Relaxed structures from a DFT study of Ru on W's site at the 1/2⟨111⟩ edge dislocation in W (Im-3m)

They can include metastable forms and reference structures, such as a clean host or a free molecule. Learned potentials proposed many of the starting structures, and made any amorphous part.

The defect in the dipole's cell (RuW608), relaxed in PBEsol with the first 428 atoms held:
609
Lattice="39.8148 0 0 0.4843 31.2347 -2.5757 0 0 7.7272" pbc="T T T"
W 19.298 15.622 -1.289
W 0.711 15.689 -1.291
W 3.355 15.82 -1.294
W 16.659 15.759 -1.286
W 6.01 15.929 -1.294
W 14.012 15.882 -1.284
W 8.679 15.984 -1.291
W 11.351 15.967 -1.287
W 0.592 20.234 -1.29
W 3.272 20.339 -1.292
W 16.762 20.297 -1.286
W 5.967 20.417 -1.292
W 11.377 20.444 -1.288
W 14.076 20.389 -1.286
W 8.672 20.455 -1.29
W 0.388 24.712 -1.285
W 3.152 24.807 -1.289
W 16.925 24.777 -1.291
W 5.909 24.88 -1.291
W 8.663 24.918 -1.29
W 11.415 24.911 -1.289
W 14.168 24.861 -1.289
W 19.92 29.047 -1.291
W 40.011 29.091 -1.287
W 3.028 29.21 -1.289
W 17.08 29.177 -1.29
W 5.849 29.31 -1.29
W 14.257 29.289 -1.29
W 8.653 29.368 -1.291
W 11.45 29.361 -1.29
W 5.374 9.097 -0.057
W 7.901 9.272 -0.063
W 0.574 0.068 -0.001
W 17.627 0.074 -0.002
W 3.426 0.197 -0.001
W 14.772 0.211 -0.003
W 6.273 0.311 -0.003
W 11.928 0.324 0
W 9.102 0.365 -0.002
W 26.237 4.12 -0.001
W 29.012 4.095 0
W 31.789 4.123 0.001
W 23.455 4.192 0
W 34.573 4.195 0
W 20.657 4.295 0.002
W 37.372 4.295 -0.003
W 0.37 4.408 -0.006
W 17.84 4.415 0.005
W 3.21 4.536 -0.01
W 14.991 4.553 0.006
W 6.105 4.687 -0.01
W 12.079 4.715 -0.001
W 9.093 4.819 0
W 23.569 8.638 -0.002
W 26.292 8.576 -0.002
W 29.019 8.553 -0.001
W 31.748 8.574 0.001
W 34.474 8.634 0.002
W 20.855 8.729 0.001
W 37.193 8.722 -0.002
W 18.154 8.838 0.008
W 39.901 8.827 -0.008
W 2.76 8.949 -0.023
W 15.489 8.968 0.026
W 10.375 9.293 0.041
W 37.052 13.234 0.002
W 21.007 13.252 -0.003
W 18.364 13.384 -0.001
W 39.701 13.363 0
W 2.523 13.502 -0.004
W 15.731 13.528 0.002
W 5.157 13.643 -0.005
W 7.801 13.742 -0.004
W 13.098 13.666 0.002
W 10.452 13.753 0
W 18.472 17.949 0.001
W 39.592 17.923 -0.003
W 2.43 18.047 -0.005
W 5.097 18.148 -0.005
W 15.82 18.071 0.002
W 7.779 18.21 -0.003
W 10.468 18.217 0
W 13.151 18.166 0.002
W 2.308 22.552 -0.002
W 5.031 22.632 -0.004
W 15.933 22.578 -0.001
W 7.758 22.681 -0.003
W 10.486 22.687 -0.001
W 13.212 22.651 0
W 18.875 26.91 -0.005
W 39.164 26.873 0.003
W 2.158 26.983 0
W 16.072 27.02 -0.002
W 4.952 27.076 -0.002
W 7.733 27.134 -0.003
W 10.508 27.145 -0.002
W 13.285 27.104 -0.001
W 21.919 31.124 0
W 36.119 31.087 -0.002
W 38.972 31.217 -0.001
W 12.895 9.13 0.063
W 7.845 6.914 1.249
W 25.276 1.925 1.288
W 28.078 1.872 1.288
W 30.875 1.887 1.288
W 22.458 2.027 1.288
W 33.685 1.962 1.288
W 36.509 2.071 1.286
W 19.623 2.152 1.289
W 39.346 2.193 1.285
W 2.385 2.325 1.284
W 16.77 2.29 1.288
W 13.895 2.44 1.286
W 5.261 2.468 1.286
W 8.141 2.579 1.282
W 11.014 2.568 1.288
W 28.098 6.325 1.287
W 30.85 6.332 1.288
W 22.591 6.436 1.289
W 25.346 6.362 1.287
W 33.605 6.383 1.288
W 19.829 6.534 1.292
W 36.365 6.465 1.286
W 17.058 6.646 1.3
W 39.13 6.564 1.281
W 2.091 6.674 1.271
W 4.908 6.789 1.259
W 14.248 6.765 1.31
W 11.331 6.902 1.325
W 25.418 10.831 1.284
W 28.12 10.79 1.286
W 30.826 10.796 1.288
W 33.528 10.847 1.29
W 22.728 10.913 1.284
W 36.219 10.936 1.29
W 20.054 11.022 1.287
W 38.894 11.047 1.287
W 17.401 11.149 1.293
W 1.731 11.175 1.279
W 4.355 11.326 1.27
W 14.775 11.3 1.302
W 6.958 11.479 1.267
W 9.565 11.543 1.288
W 12.173 11.461 1.306
W 38.766 15.598 1.287
W 1.592 15.734 1.284
W 17.539 15.714 1.289
W 14.896 15.844 1.292
W 4.239 15.86 1.281
W 12.24 15.945 1.29
W 6.899 15.955 1.283
W 9.57 15.986 1.287
W 1.483 20.271 1.284
W 17.653 20.261 1.288
W 4.169 20.369 1.283
W 6.868 20.435 1.285
W 12.278 20.431 1.289
W 14.973 20.361 1.29
W 9.574 20.457 1.287
W 1.309 24.746 1.289
W 17.845 24.745 1.283
W 4.072 24.835 1.286
W 15.086 24.836 1.286
W 6.828 24.898 1.285
W 9.58 24.921 1.286
W 12.332 24.899 1.287
W 38.115 29.006 1.289
W 1.141 29.131 1.288
W 18.025 29.135 1.285
W 3.97 29.246 1.286
W 6.786 29.336 1.285
W 12.383 29.343 1.285
W 15.196 29.255 1.286
W 9.586 29.374 1.285
W 3.644 8.994 2.544
W 6.228 9.16 2.504
W 8.746 9.3 2.54
W 18.579 0.028 2.575
W 1.525 0.112 2.575
W 4.377 0.238 2.574
W 15.724 0.166 2.573
W 7.218 0.338 2.571
W 12.874 0.291 2.574
W 10.042 0.362 2.574
W 27.163 4.106 2.575
W 29.937 4.099 2.576
W 32.716 4.143 2.576
W 24.384 4.164 2.575
W 35.505 4.226 2.575
W 21.591 4.258 2.577
W 38.308 4.331 2.572
W 1.313 4.449 2.568
W 18.781 4.373 2.579
W 15.946 4.505 2.583
W 4.167 4.583 2.566
W 7.089 4.737 2.574
W 13.058 4.661 2.581
W 10.076 4.81 2.566
W 24.476 8.614 2.573
W 27.2 8.563 2.574
W 29.928 8.555 2.576
W 32.656 8.59 2.577
W 21.758 8.696 2.575
W 35.381 8.661 2.577
W 19.052 8.8 2.581
W 38.098 8.755 2.572
W 0.982 8.865 2.564
W 16.375 8.921 2.593
W 13.754 9.07 2.625
W 11.222 9.255 2.642
W 21.891 13.211 2.572
W 19.244 13.339 2.574
W 37.936 13.276 2.577
W 0.766 13.408 2.574
W 16.608 13.479 2.577
W 3.401 13.55 2.571
W 13.976 13.623 2.578
W 6.037 13.683 2.571
W 11.336 13.732 2.577
W 8.685 13.758 2.573
W 0.66 17.966 2.572
W 16.705 18.033 2.577
W 3.317 18.084 2.57
W 14.043 18.138 2.578
W 5.99 18.174 2.571
W 8.675 18.219 2.573
W 11.364 18.205 2.576
W 0.498 22.487 2.577
W 16.838 22.548 2.574
W 3.215 22.581 2.572
W 14.12 22.63 2.576
W 5.939 22.653 2.572
W 8.667 22.688 2.573
W 11.395 22.68 2.575
W 40.102 26.911 2.577
W 3.09 27.016 2.574
W 17.005 26.986 2.572
W 5.88 27.1 2.573
W 8.658 27.144 2.573
W 11.433 27.137 2.574
W 14.212 27.08 2.574
W 22.871 31.078 2.576
W 37.07 31.13 2.574
W 20.015 31.216 2.575
W 3.022 6.712 3.841
W 5.87 6.835 3.829
W 5.223 11.382 3.842
W 7.826 11.514 3.846
W 26.212 1.9 3.864
W 29.01 1.869 3.864
W 31.81 1.906 3.864
W 23.399 1.989 3.863
W 34.625 1.996 3.863
W 20.57 2.109 3.864
W 37.454 2.111 3.861
W 0.48 2.236 3.86
W 17.724 2.243 3.864
W 3.342 2.372 3.86
W 14.856 2.39 3.862
W 6.223 2.512 3.862
W 11.973 2.532 3.86
W 9.099 2.584 3.859
W 26.263 6.345 3.862
W 29.015 6.322 3.863
W 31.768 6.345 3.864
W 23.51 6.408 3.863
W 34.524 6.407 3.863
W 20.75 6.499 3.866
W 37.286 6.497 3.86
W 0.238 6.599 3.854
W 17.984 6.607 3.872
W 15.193 6.724 3.884
W 8.96 6.919 3.85
W 12.319 6.864 3.899
W 26.318 10.813 3.861
W 29.022 10.786 3.862
W 31.728 10.808 3.864
W 23.624 10.882 3.859
W 34.427 10.874 3.866
W 20.943 10.983 3.861
W 37.113 10.971 3.865
W 18.283 11.105 3.866
W 39.78 11.088 3.86
W 2.609 11.222 3.852
W 15.648 11.246 3.874
W 13.041 11.413 3.883
W 10.437 11.53 3.874
W 39.646 15.643 3.862
W 18.419 15.668 3.863
W 2.473 15.778 3.858
W 15.778 15.802 3.867
W 5.124 15.897 3.857
W 13.127 15.916 3.867
W 7.788 15.974 3.86
W 10.46 15.981 3.864
W 2.377 20.306 3.859
W 15.868 20.331 3.865
W 5.068 20.395 3.859
W 7.77 20.447 3.861
W 13.178 20.412 3.865
W 10.476 20.453 3.863
W 2.231 24.778 3.863
W 16.005 24.808 3.861
W 4.99 24.859 3.861
W 7.746 24.911 3.861
W 10.498 24.919 3.862
W 13.25 24.882 3.862
W 39.063 29.049 3.864
W 18.971 29.092 3.86
W 2.086 29.171 3.863
W 16.137 29.217 3.861
W 4.91 29.28 3.861
W 13.319 29.319 3.861
W 7.72 29.356 3.861
W 10.518 29.371 3.861
W 16.676 0.12 5.149
W 5.325 0.277 5.149
W 13.822 0.253 5.149
W 8.161 0.356 5.148
W 36.438 4.259 5.149
W 39.246 4.369 5.146
W 2.259 4.491 5.142
W 5.133 4.634 5.141
W 11.078 4.768 5.137
W 25.384 8.593 5.149
W 39.001 8.79 5.146
W 1.873 8.905 5.135
W 4.513 9.043 5.108
W 7.064 9.223 5.073
W 20.125 13.295 5.148
W 1.645 13.455 5.149
W 4.278 13.598 5.146
W 6.918 13.717 5.147
W 1.544 18.008 5.147
W 4.206 18.118 5.146
W 6.884 18.195 5.147
W 17.742 22.515 5.148
W 4.122 22.608 5.147
W 6.848 22.669 5.148
W 17.939 26.949 5.147
W 6.806 27.119 5.148
W 9.583 27.148 5.149
W 15.141 27.052 5.149
W 39.438 0.025 5.15
W 2.475 0.155 5.151
W 10.984 0.347 5.151
W 25.311 4.14 5.151
W 28.088 4.098 5.151
W 30.863 4.108 5.152
W 22.524 4.224 5.152
W 33.644 4.167 5.151
W 19.72 4.334 5.154
W 16.896 4.459 5.158
W 14.028 4.606 5.156
W 8.095 4.783 5.159
W 28.11 8.556 5.15
W 30.838 8.562 5.152
W 33.565 8.611 5.153
W 22.663 8.666 5.15
W 36.287 8.69 5.151
W 19.952 8.763 5.154
W 17.263 8.878 5.163
W 14.616 9.017 5.187
W 12.057 9.2 5.225
W 9.556 9.3 5.156
W 36.167 13.195 5.154
W 38.819 13.319 5.152
W 17.486 13.431 5.151
W 14.854 13.577 5.154
W 12.218 13.703 5.154
W 9.568 13.762 5.15
W 17.589 17.992 5.153
W 14.932 18.106 5.154
W 9.572 18.221 5.15
W 12.259 18.189 5.153
W 1.403 22.52 5.151
W 15.027 22.606 5.151
W 9.577 22.69 5.15
W 12.304 22.668 5.151
W 1.223 26.947 5.152
W 4.022 27.047 5.15
W 12.358 27.123 5.15
W 35.168 31.045 5.15
W 20.968 31.17 5.151
W 38.021 31.173 5.15
W 27.145 1.883 6.44
W 29.943 1.875 6.44
W 32.746 1.932 6.439
W 24.338 1.955 6.439
W 35.567 2.032 6.438
W 21.515 2.067 6.44
W 18.675 2.197 6.44
W 38.399 2.151 6.436
W 1.431 2.28 6.436
W 15.814 2.339 6.439
W 4.301 2.42 6.437
W 12.933 2.49 6.436
W 7.182 2.55 6.436
W 10.057 2.582 6.439
W 27.181 6.332 6.438
W 29.933 6.325 6.439
W 24.428 6.383 6.439
W 32.686 6.362 6.44
W 35.444 6.435 6.438
W 21.671 6.467 6.441
W 38.208 6.53 6.435
W 1.163 6.636 6.426
W 18.907 6.569 6.446
W 3.961 6.749 6.413
W 6.849 6.882 6.393
W 27.219 10.799 6.437
W 29.924 10.788 6.439
W 32.629 10.825 6.441
W 21.835 10.947 6.436
W 24.52 10.855 6.435
W 35.324 10.903 6.442
W 38.005 11.008 6.439
W 0.849 11.131 6.433
W 19.167 11.063 6.44
W 16.523 11.196 6.447
W 3.483 11.273 6.424
W 6.089 11.435 6.417
W 8.694 11.537 6.429
W 16.128 6.685 6.456
W 13.293 6.811 6.466
W 10.273 6.922 6.451
W 13.906 11.357 6.457
W 11.304 11.501 6.455
W 27.295 19.748 -1.3
W 29.897 19.707 -1.284
W 32.498 19.82 -1.26
W 24.695 19.897 -1.307
W 35.107 19.976 -1.274
W 22.077 20.051 -1.298
W 37.744 20.113 -1.283
W 19.431 20.182 -1.29
W 28.323 24.258 -1.286
W 25.299 24.438 -1.321
W 34.64 24.495 -1.264
W 22.468 24.56 -1.306
W 37.434 24.605 -1.276
W 19.69 24.674 -1.297
W 28.542 28.648 -1.289
W 25.667 28.749 -1.287
W 31.409 28.686 -1.285
W 34.294 28.824 -1.287
W 22.782 28.905 -1.29
W 37.165 28.963 -1.286
W 31.778 24.36 -1.242
W 26.573 22.07 -0.082
W 29.024 13.023 -0.001
W 31.712 13.049 0.002
W 23.664 13.138 -0.004
W 26.338 13.056 -0.005
W 34.39 13.125 0.003
W 26.38 17.544 -0.003
W 29.027 17.485 -0.001
W 31.676 17.531 0.002
W 34.315 17.65 0.004
W 23.744 17.67 -0.005
W 21.112 17.815 -0.002
W 36.949 17.79 0.001
Ru 29.032 21.854 -0.003
W 23.995 22.232 -0.039
W 34.061 22.207 0.042
W 36.714 22.339 0.015
W 21.34 22.367 -0.014
W 18.646 22.48 -0.005
W 39.409 22.451 0.004
W 27.527 26.448 0.01
W 30.502 26.436 -0.008
W 24.569 26.639 -0.009
W 33.467 26.613 0.011
W 21.701 26.785 -0.009
W 36.338 26.752 0.008
W 27.613 30.891 -0.002
W 30.433 30.882 0.003
W 24.776 30.988 0
W 33.267 30.964 0.001
W 31.488 22.05 0.082
W 26.256 24.376 1.246
W 25.468 15.327 1.282
W 28.136 15.262 1.285
W 30.808 15.271 1.289
W 33.472 15.349 1.293
W 22.819 15.444 1.283
W 36.122 15.467 1.291
W 20.178 15.576 1.285
W 28.161 19.715 1.281
W 30.764 19.736 1.298
W 25.561 19.839 1.26
W 33.363 19.874 1.307
W 22.952 20.001 1.274
W 35.982 20.024 1.298
W 20.315 20.14 1.282
W 38.628 20.155 1.29
W 29.682 24.257 1.289
W 32.735 24.417 1.325
W 23.402 24.521 1.266
W 35.574 24.532 1.308
W 20.612 24.637 1.276
W 38.357 24.642 1.296
W 29.496 28.645 1.291
W 26.629 28.702 1.287
W 32.371 28.728 1.288
W 23.742 28.854 1.287
W 35.254 28.872 1.289
W 20.871 29.001 1.285
W 27.382 21.989 2.476
W 24.85 22.176 2.524
W 27.232 13.037 2.572
W 29.921 13.026 2.577
W 24.554 13.108 2.571
W 32.606 13.07 2.578
W 35.278 13.16 2.579
W 27.256 17.504 2.575
W 29.91 17.491 2.575
W 24.62 17.625 2.57
W 32.557 17.566 2.577
W 35.192 17.697 2.579
W 21.989 17.767 2.572
W 37.828 17.835 2.576
W 19.354 17.906 2.576
W 29.846 21.934 2.63
W 32.353 22.091 2.641
W 22.224 22.324 2.556
W 34.946 22.252 2.605
W 19.547 22.444 2.568
W 37.611 22.377 2.586
W 28.529 26.402 2.577
W 31.502 26.496 2.576
W 25.541 26.58 2.569
W 22.651 26.74 2.566
W 34.432 26.663 2.586
W 37.283 26.794 2.582
W 19.814 26.871 2.57
W 25.724 30.949 2.574
W 28.553 30.875 2.576
W 31.375 30.901 2.579
W 34.217 31.003 2.576
W 26.427 19.788 3.839
W 23.824 19.947 3.846
W 27.262 24.325 3.824
W 24.347 24.479 3.839
W 21.538 24.598 3.848
W 26.357 15.301 3.859
W 29.026 15.252 3.863
W 31.697 15.292 3.866
W 23.701 15.402 3.859
W 34.356 15.385 3.867
W 21.058 15.531 3.86
W 37.004 15.51 3.866
W 29.029 19.696 3.863
W 31.632 19.773 3.887
W 34.235 19.922 3.881
W 21.197 20.096 3.856
W 36.862 20.069 3.871
W 18.543 20.222 3.863
W 39.516 20.195 3.863
W 30.764 24.314 3.906
W 33.691 24.455 3.89
W 36.506 24.568 3.88
W 18.767 24.71 3.857
W 39.281 24.678 3.869
W 27.587 28.664 3.86
W 30.451 28.654 3.869
W 24.706 28.799 3.864
W 33.331 28.773 3.863
W 36.21 28.919 3.865
W 21.826 28.954 3.861
W 28.128 13.028 5.149
W 25.445 13.079 5.147
W 22.777 13.174 5.147
W 25.5 17.582 5.149
W 22.868 17.719 5.147
W 28.216 21.941 5.092
W 25.709 22.116 5.089
W 23.11 22.279 5.124
W 20.443 22.406 5.142
W 23.604 26.692 5.142
W 20.755 26.829 5.144
W 26.67 30.915 5.149
W 30.818 13.033 5.153
W 33.498 13.097 5.154
W 28.145 17.495 5.151
W 30.799 17.496 5.151
W 33.437 17.607 5.156
W 36.071 17.743 5.154
W 20.234 17.861 5.151
W 38.709 17.88 5.15
W 30.68 21.975 5.249
W 33.209 22.151 5.207
W 35.83 22.296 5.173
W 38.507 22.415 5.159
W 29.501 26.397 5.154
W 26.529 26.514 5.152
W 32.493 26.557 5.159
W 35.387 26.709 5.161
W 38.225 26.834 5.156
W 29.493 30.872 5.152
W 32.32 30.929 5.154
W 23.825 31.032 5.151
W 27.245 15.277 6.436
W 29.917 15.259 6.44
W 32.587 15.315 6.444
W 24.584 15.364 6.433
W 35.24 15.425 6.443
W 21.938 15.487 6.435
W 37.884 15.554 6.44
